Relaxed structures: amorphous Si78Mg22 oxynitride with 78% N

A learned potential made each cell by melting and quenching, and DFT then relaxed it at 0 K.

A cell of the glass, with its volume free (Mg10N44O12Si34), relaxed in r2SCAN+rVV10:
100
Lattice="10.3534 0 0 0 10.3534 0 0 0 10.3534" pbc="T T T"
N 9.374 4.57 0.006
N 4.421 4.696 0
O 8.703 7.637 0.246
N 5.06 7.475 0.513
Si 9.238 9.215 0.592
O 0.163 1.802 0.749
Mg 9.974 6.194 1.065
N 8.004 10.257 1.076
Si 9.935 3.376 1.165
N 2.755 8.823 1.243
Mg 2.413 5.348 1.273
N 6.872 5.038 1.413
Si 5.291 4.31 1.493
N 5.449 9.677 1.543
O 8.535 2.683 1.8
N 10.334 9.25 1.834
Si 4.343 8.36 1.857
N 0.792 4.186 1.977
O 1.207 6.833 2.013
N 5.518 2.835 2.193
Si 1.368 8.464 2.218
Si 6.905 10.05 2.438
Mg 9.436 0.671 2.548
O 4.292 5.31 2.461
O 9.019 5.975 2.77
Si 7.081 2.659 2.859
Si 7.554 5.356 2.951
Mg 4.134 1.763 3.275
N 7.184 1.108 3.362
O 2.496 2.718 3.441
Si 1.262 3.689 3.527
N 4.08 7.746 3.475
N 6.496 6.412 3.719
N 7.261 9.026 3.715
Si 4.819 6.188 3.799
Mg 0.214 6.509 3.798
N 7.574 3.916 3.945
N 1.506 8.574 4.01
O 1.632 5.232 4.334
N 3.8 0.086 4.44
N 9.905 0.266 4.527
N 10.26 3.2 4.474
Si 3.18 8.898 4.471
Si 7.344 7.669 4.569
N 9.27 7.657 5.032
Si 0.076 9.076 4.976
Mg 7.692 0.21 5.06
Si 8.724 3.789 5.245
N 4.33 5.338 5.245
Si 10.175 1.721 5.324
O 5.018 2.259 5.26
Si 2.586 5.237 5.695
Si 4.526 0.675 5.856
Si 4.498 3.656 5.977
N 8.616 2.222 6.052
N 2.801 3.611 6.075
O 3.279 8.385 6.084
N 6.955 7.272 6.241
N 8.669 5.078 6.357
Si 8.645 6.782 6.441
O 0.951 1.66 6.489
N 5.768 10.012 6.452
N 0.632 9.035 6.638
N 1.936 6.284 6.911
Mg 5.104 8.046 7.009
Si 1.928 8.054 7.021
Si 2.274 2.369 7.081
N 8.542 10.114 7.13
N 3.472 1.124 7.162
Mg 6.464 5.403 7.177
Si 8.623 1.509 7.598
N 5.202 3.717 7.581
Si 6.887 10.026 7.7
Si 9.739 9.099 7.859
N 9.094 7.484 7.986
N 7.023 1.264 8.305
N 4.332 6.459 8.303
N 2.257 3.223 8.591
Si 2.623 6.415 8.567
N 9.778 2.035 8.703
Si 6.015 2.574 8.678
N 2.11 8.069 8.726
Si 3.623 0.851 8.864
Mg 0.41 4.123 8.864
N 6.757 8.817 8.99
Si 3.839 3.586 9.095
N 6.923 6.014 9.247
Si 7.85 7.464 9.17
N 4.243 9.667 9.317
N 2.048 0.482 9.526
N 4.578 2.091 9.516
N 9.971 9.752 9.458
Si 0.403 0.985 9.629
N 7.051 3.314 9.683
O 1.812 5.609 9.719
Si 5.166 6.196 9.741
Si 2.634 9.232 9.889
Si 7.656 4.702 10.249
Si 5.546 9.059 10.235
Mg 7.974 1.639 10.341

A cell of the glass, with its volume free (Mg9N44O13Si35), relaxed in r2SCAN+rVV10:
101
Lattice="10.5094 0 0 0 10.5094 0 0 0 10.5094" pbc="T T T"
Si 7.036 4.092 0.005
N 6.636 2.471 0.107
Si 1.707 9.43 0.124
Si 7.892 6.67 0.173
N 9.276 7.662 0.164
Mg 8.199 1.261 0.25
N 5.63 4.955 0.375
Si 9.202 9.3 0.516
O 5.571 0.234 0.672
N 0.209 10.131 0.682
N 8.239 5.075 0.785
Si 5.094 6.428 1.097
O 1.205 2.341 1.153
O 6.609 7.194 1.206
Si 5.593 1.808 1.302
O 2.352 8.461 1.319
Si 0.938 4.018 1.355
N 4.081 2.377 1.62
N 8.004 9.66 1.602
Si 0.222 1.094 1.678
N 9.259 1.836 1.791
O 2.426 4.435 1.967
Si 6.448 10.222 2.003
Si 8.669 4.839 2.445
N 4.122 6.591 2.53
N 6.612 1.329 2.625
N 10.359 4.556 2.567
Si 3.391 3.354 2.73
Si 2.595 7.611 2.675
Mg 7.454 8.1 2.888
Si 8.128 2.029 2.984
N 5.653 9.163 2.981
N 7.603 3.695 3.146
O 1.226 6.793 3.102
N 0.853 0.652 3.195
N 8.788 6.26 3.57
O 4.587 4.145 3.681
Si 0.073 5.817 3.761
O 2.339 2.8 3.916
N 2.949 8.637 3.941
Si 4.589 5.873 4.026
Si 4.425 9.598 4.025
Si 2.225 1.131 4.177
N 3.802 0.652 4.268
Si 6.359 3.898 4.311
Si 10.274 0.653 4.516
N 8.842 1.553 4.501
N 6.224 5.632 4.479
O 7.38 8.018 4.917
Si 7.674 6.397 4.957
O 10.081 9.696 5.268
N 0.287 5.3 5.351
N 3.6 6.331 5.351
Si 3.255 8.063 5.522
N 6.62 0.178 5.583
N 1.18 1.061 5.623
N 6.457 2.827 5.575
N 4.781 8.835 5.637
Si 7.579 1.498 5.72
Mg 1.428 3.555 5.697
Mg 4.917 1.317 5.82
Si 6.465 9.098 5.908
Si 0.816 10.013 6.332
N 8.107 5.734 6.485
N 1.872 8.665 6.508
N 3.242 3.861 6.594
Si 9.879 5.536 6.763
Si 3.715 5.469 6.861
N 8.325 1.585 7.309
O 7.094 8.668 7.339
N 10.007 4.077 7.692
Si 1.346 7.543 7.72
N 5.255 5.678 7.819
N 10.312 6.894 7.751
O 0.014 10.229 7.769
N 4.201 1.289 7.854
Si 7.017 5.505 7.878
N 2.734 6.511 7.878
Si 3.201 2.844 7.96
Si 8.694 3.074 8.128
Mg 8.702 8.102 8.297
Si 9.391 0.713 8.401
Mg 5.832 7.839 8.493
N 1.713 2.458 8.565
N 4.215 8.899 8.642
Mg 5.777 2.423 8.707
N 7.334 3.988 8.684
Si 3.732 10.466 8.819
Si 0.453 3.378 9.06
N 7.388 6.667 9.081
N 4.075 3.554 9.246
Si 3.244 7.619 9.163
N 9.607 2.171 9.337
N 1.588 8.125 9.422
Si 4.61 5.098 9.5
O 8.645 10.14 9.473
Mg 0.255 6.471 9.923
N 2.69 0.167 10.084
N 4.09 6.634 10.22
N 0.65 4.54 10.296
Mg 2.821 2.178 10.489

A cell of the glass, with its volume free (Mg10N44O12Si34), relaxed in r2SCAN+rVV10:
100
Lattice="10.3031 0 0 0 10.3031 0 0 0 10.3031" pbc="T T T"
Si 7.635 3.295 0.067
N 2.293 0.139 0.226
N 7.956 5.03 0.294
Si 1.328 6.531 0.271
N 7.529 8.032 0.372
Si 0.795 9.437 0.387
N 4.512 1.716 0.712
Si 9.639 5.133 0.738
N 2.792 6.441 0.995
Mg 3.379 8.433 0.988
N 1.924 2.843 1.134
N 10.108 6.747 1.103
Si 6.595 9.314 1.12
Mg 9.067 1.149 1.311
Si 2.899 1.388 1.33
Si 4.29 5.787 1.313
O 5.106 8.986 1.489
N 7.158 2.613 1.612
Si 5.372 2.681 1.844
N 4.837 4.26 1.919
N 0.769 9.056 2.151
N 10.01 4.333 2.273
N 7.606 10.161 2.435
Si 0.916 3.005 2.529
Si 10.149 7.604 2.543
O 10.256 1.725 2.823
N 4.716 6.52 2.829
N 2.597 0.962 2.934
Si 7.028 1.424 3.039
O 3.215 8.647 3.157
N 5.456 1.778 3.257
Mg 8.162 3.803 3.275
Si 1.99 9.733 3.279
Si 5.197 5.012 3.444
N 8.667 7.62 3.496
O 0.772 6.711 3.623
Si 4.593 7.932 3.72
Si 0.29 5.14 3.753
Si 7.744 9.091 3.83
N 1.493 3.934 3.98
N 6.798 5.132 3.997
O 8.024 2.053 4.134
N 6.103 8.688 4.096
Mg 3.946 1.8 4.397
Si 7.91 6.3 4.514
N 4.328 4.14 4.603
Mg 9.634 1.178 4.775
N 9.261 5.153 4.831
O 1.361 9.519 4.818
Si 2.773 4.274 5.094
N 8.584 9.702 5.219
N 4.422 7.535 5.462
Mg 10.161 8.216 5.535
N 3.628 0.438 5.801
Si 5.959 8.255 5.757
Mg 6.031 4.227 5.89
O 2.42 5.694 5.863
N 7.314 7.148 5.935
Si 2.026 0.139 6.125
N 0.83 1.358 6.13
O 2.752 3.226 6.413
N 5.698 2.174 6.62
Si 9.156 4.683 6.564
Si 3.799 6.417 6.563
N 6.127 9.657 6.729
Si 4.947 0.649 6.825
Si 7.871 9.99 6.803
N 7.8 3.841 6.865
O 1.097 7.745 6.907
Si 1.331 2.649 7.019
O 0.337 3.945 6.96
N 4.837 5.278 7.296
N 9.436 6.143 7.329
N 8.261 1.146 7.521
Si 7.165 2.435 7.488
Mg 1.081 5.822 7.539
Si 8.12 7.113 7.479
N 2.042 9.898 7.804
Mg 4.363 3.254 7.863
N 8.422 8.764 7.94
N 3.21 7.016 8.113
Si 1.976 8.24 8.149
N 4.344 0.915 8.524
O 7.044 6.547 8.517
N 1.618 2.235 8.716
Mg 9.809 1.4 8.791
Si 2.651 0.733 8.906
Si 4.225 5.719 8.871
N 6.494 2.709 9.187
N 3.338 4.32 9.288
Si 8.184 9.294 9.564
Si 5.583 1.27 9.718
N 1.371 8.08 9.757
Si 1.934 3.667 9.892
N 0.731 4.974 9.912
N 6.8 0.062 10.057
Si 6.957 6.459 10.117
O 9.135 2.652 10.187
N 5.253 6.174 10.228
N 9.636 10.097 10.154

A cell of the glass, with its volume free (Mg10N44O12Si34), relaxed in r2SCAN+rVV10:
100
Lattice="10.3453 0 0 0 10.3453 0 0 0 10.3453" pbc="T T T"
N 9.181 6.275 0.093
Si 10.176 0.037 0.151
Si 0.75 3.916 0.41
O 1.442 10.145 0.46
N 3.915 0.059 0.815
N 9.5 3.367 0.754
O 1.491 6.989 0.811
Si 10.171 7.513 0.843
N 5.124 2.564 0.917
Si 5.245 9.319 0.927
N 4.088 5.654 0.981
O 6.689 6.796 1.021
N 6.544 0.14 1.092
N 9.745 0.709 1.645
Si 2.547 5.929 1.695
N 1.574 4.513 1.759
Si 5.315 6.439 1.845
Si 4.026 1.515 1.88
Mg 8.441 9.365 1.877
Si 9.244 2.27 2.11
N 4.81 8.12 2.082
N 9.936 8.047 2.388
Mg 1.271 0.23 2.581
N 2.533 1.936 2.57
Mg 6.086 3.362 2.628
Si 6.69 0.807 2.749
N 7.694 2.184 2.763
Si 1.647 3.279 2.978
N 5.943 5.348 3.25
N 5.085 1.227 3.317
N 3.004 6.507 3.33
N 10.286 2.885 3.402
Si 3.643 8.168 3.355
N 9.104 5.481 3.65
Si 9.353 7.249 3.678
N 7.606 7.442 3.725
N 2.316 9.131 3.659
N 7.392 9.959 3.705
Si 7.464 5.83 4.074
Si 10.249 4.37 4.336
N 1.673 4.323 4.358
Si 6.649 8.617 4.461
O 4.875 8.376 4.566
O 0.286 0.181 4.67
Si 2.671 5.613 4.776
Mg 8.706 0.989 4.877
Si 5.498 4.755 4.906
Si 1.077 9.055 4.868
N 5.92 3.166 5.006
Si 5.142 1.662 5.079
N 10.276 7.695 5.06
N 4.075 5.205 5.637
N 6.845 5.6 5.731
O 6.361 0.734 5.832
Mg 1.857 1.037 5.931
N 10.025 4.826 6.016
O 1.967 6.488 5.993
N 6.941 8.387 6.148
N 3.838 1.484 6.164
Mg 3.645 8.487 6.211
Si 0.312 6.513 6.28
O 1.884 9.334 6.261
N 8.767 2.2 6.758
Mg 7.038 3.592 6.853
Si 6.537 9.859 6.943
Si 6.652 6.891 6.988
Si 9.836 3.5 7.116
N 1.115 2.851 7.441
Si 4.381 5.318 7.36
N 4.929 6.981 7.51
N 4.89 9.615 7.501
Si 4.123 0.835 7.715
O 5.553 4.326 7.907
N 0.015 6.968 7.863
N 7.831 10.121 7.941
Si 8.545 1.234 8.248
N 8.935 4.262 8.415
N 3.141 5.051 8.406
Mg 8.876 8.434 8.401
N 2.617 0.641 8.541
N 7.499 6.798 8.466
Si 1.906 3.993 8.593
Si 4.648 8.295 8.636
O 5.188 1.445 8.829
Si 1.283 1.681 8.775
Si 9.742 5.762 8.889
N 10.105 0.967 9.032
Mg 1.999 6.755 9.117
N 3.1 8.4 9.239
N 0.828 5.017 9.44
N 7.569 2.084 9.489
N 1.832 2.817 9.925
Si 8.295 3.56 9.883
Mg 4.744 4.216 9.944
O 5.666 8.596 9.864
Si 2.79 9.91 9.929
Si 7.502 6.246 10.082
Si 6.086 1.522 10.233
O 7.066 4.615 10.271
N 9.569 8.841 10.266

A cell of the glass, with its volume free (Mg9N44O13Si35), relaxed in r2SCAN+rVV10:
101
Lattice="10.4701 0 0 0 10.4701 0 0 0 10.4701" pbc="T T T"
N 1.388 0.781 0.106
Si 3.586 2.724 0.055
N 1.35 6.274 0.118
N 0.209 3.592 0.187
O 8.554 5.249 0.447
N 4.742 6.647 0.536
Si 10.452 7.157 0.527
Mg 6.855 6.025 0.577
N 7.923 2.626 0.682
N 7.476 8.176 0.657
O 5.123 2.956 0.811
O 0.466 8.807 0.847
Si 0.855 2.262 0.9
N 4.027 10.199 1.298
Si 2.536 0.526 1.44
Si 8.757 1.254 1.363
N 2.511 2.399 1.591
Mg 2.556 6.263 1.699
Si 7.138 9.262 1.794
N 10.231 1.709 2.118
Si 5.112 7.139 2.13
N 10.07 6.956 2.191
N 7.972 0.144 2.471
Mg 5.278 4.029 2.541
N 6.233 5.894 2.539
N 3.58 7.634 2.803
N 5.854 8.716 2.756
Si 4.133 9.244 2.798
N 1.801 10.312 2.758
N 1.354 4.835 2.869
Mg 0.572 8.617 3.015
Si 2.255 3.483 3.246
Si 0.027 5.769 3.303
Si 0.728 0.979 3.38
N 3.781 3.807 3.81
Si 7.251 5.531 3.844
O 6.565 4.004 4.027
Si 8.485 0.462 4.114
N 9.012 4.922 4.131
N 1.428 2.284 4.224
N 10.141 0.019 4.337
O 4.068 10.006 4.261
N 8.247 2.086 4.508
N 0.097 6.86 4.769
N 7.418 6.754 5.036
Mg 6.28 8.517 4.953
Si 6.75 2.798 5.156
Si 9.075 3.466 5.214
O 7.712 9.986 5.159
Si 4.149 3.572 5.445
Si 9.057 6.348 5.441
N 1.71 8.932 5.48
Si 3.344 9.441 5.622
N 5.29 2.309 5.677
Si 0.364 9.99 5.848
Si 1.399 2.485 5.935
Si 1.363 7.202 5.9
N 2.521 6.028 5.986
N 10.445 3.453 6.232
O 4.907 5.06 6.178
N 4.429 8.086 6.158
N 7.675 3.611 6.355
Si 4.011 6.463 6.496
O 1.033 0.918 6.572
N 2.877 3.065 6.56
N 9.598 9.2 6.747
O 6.297 9.52 6.798
N 9.115 5.845 7.012
Si 7.948 9.921 6.961
N 3.689 10.394 7.015
Mg 7.043 5.518 7.283
Mg 4.592 1.864 7.547
O 0.926 7.402 7.462
Si 4.85 9.232 7.473
Si 9.948 4.504 7.59
N 7.986 1.039 7.77
Mg 2.741 4.715 7.789
Si 7.685 2.738 7.873
Si 10.25 8.293 8.134
O 4.087 6.406 8.212
Mg 2.207 0.441 8.395
O 0.871 4.786 8.382
N 7.88 9.205 8.576
N 8.926 3.623 8.668
N 6.239 2.938 8.757
O 0.671 9.578 8.816
N 6.649 6.711 8.967
N 4.752 8.931 9.168
Si 7.844 0.206 9.324
Si 5.016 7.146 9.421
N 9.556 7.48 9.493
Si 7.864 7.822 9.509
N 3.861 1.287 9.562
N 2.872 4.008 9.793
Si 1.344 4.735 9.997
Si 4.772 10.389 10.183
N 6.411 0.558 10.326
Si 6.399 2.346 10.327
Si 0.21 10.053 10.321
N 9.167 0.354 10.416
Si 8.985 3.832 10.377

A cell of the glass, with its volume free (Mg10N44O12Si34), relaxed in r2SCAN+rVV10:
100
Lattice="10.5017 0 0 0 10.5017 0 0 0 10.5017" pbc="T T T"
Si 0.602 0.839 0.025
O 6.26 4.838 0.025
N 6.939 2.274 0.063
N 9.453 0.689 0.331
Si 5.584 3.315 0.295
N 7.632 7.229 0.306
Si 6.389 8.419 0.436
N 7.286 9.907 0.363
Si 6.395 0.802 0.716
N 2.24 7.172 0.699
Mg 8.722 2.768 0.916
Si 7.427 5.643 0.948
Si 1.904 8.843 1.076
O 8.715 4.751 1.207
N 3.381 9.938 1.217
O 1.021 1.261 1.537
N 2.296 4.11 1.634
Si 2.515 5.978 1.848
N 5.635 8.267 1.864
N 5.245 3.384 2.011
O 4.161 5.914 2.132
Mg 9.65 9.988 2.08
N 5.645 0.81 2.257
N 0.854 8.898 2.414
Si 1.448 2.488 2.458
O 6.788 5.898 2.485
Si 3.89 0.457 2.608
Si 3.681 3.557 2.644
N 7.917 2.387 2.747
Si 5.39 6.867 2.699
N 3.031 1.973 2.861
Si 6.266 2.302 3.003
Mg 6.244 9.543 3.223
O 0.098 2.648 3.38
N 1.76 6.279 3.37
O 8.274 9.832 3.429
Mg 8.444 5.822 3.686
Si 0.982 7.823 3.696
Si 8.974 2.614 4.009
O 3.427 4.284 4.105
O 9.931 7.3 4.142
N 4.187 10.366 4.211
N 5.241 7.368 4.276
Si 2.239 5.259 4.648
N 5.784 2.206 4.664
N 8.868 4.132 4.802
Mg 3.723 8.576 4.927
Si 8.186 10.285 4.99
N 1.768 8.371 5.091
Si 5.221 0.657 5.323
N 8.601 1.407 5.269
N 7.762 7.034 5.424
N 6.52 9.841 5.39
Si 6.296 7.945 5.474
N 1.104 4.388 5.605
Si 9.326 7.671 5.663
Si 10.024 4.038 6.016
N 9.219 9.335 5.983
Si 5.818 3.05 6.194
N 2.819 5.942 6.189
N 5.42 4.696 6.398
Mg 7.504 5.311 6.581
Si 1.635 7.641 6.563
Si 4.454 6.064 6.736
N 5.115 7.74 6.712
N 0.021 7.119 6.817
N 4.962 1.587 6.926
Si 8.535 1.985 6.936
N 10.117 2.64 7.007
Si 2.059 4.417 7.065
N 7.229 3.056 7.219
O 9.363 4.998 7.215
N 2.422 2.742 7.463
Si 9.528 9.897 7.554
N 0.602 0.158 7.704
Si 0.854 1.91 7.909
N 2.232 8.262 7.977
N 8.368 0.658 8.086
Si 10.435 5.913 8.06
Si 3.761 1.875 8.208
N 7.068 6.691 8.287
Si 5.489 7.439 8.404
N 1.406 5.152 8.468
N 4.362 6.124 8.466
Mg 6.461 1.609 8.575
Mg 5.766 4.718 8.598
Si 1.808 9.768 8.57
N 3.238 0.264 8.752
N 8.991 8.895 8.888
Si 8.338 7.311 9.239
Mg 2.648 6.771 9.276
N 4.446 3.085 9.431
O 9.654 6.355 9.376
N 0.951 2.17 9.577
N 5.167 8.581 9.653
Si 8.525 10.314 9.753
Mg 2.228 3.682 9.946
O 5.237 0.637 10.074
Si 4.111 9.978 10.069
N 1.229 9.719 10.21
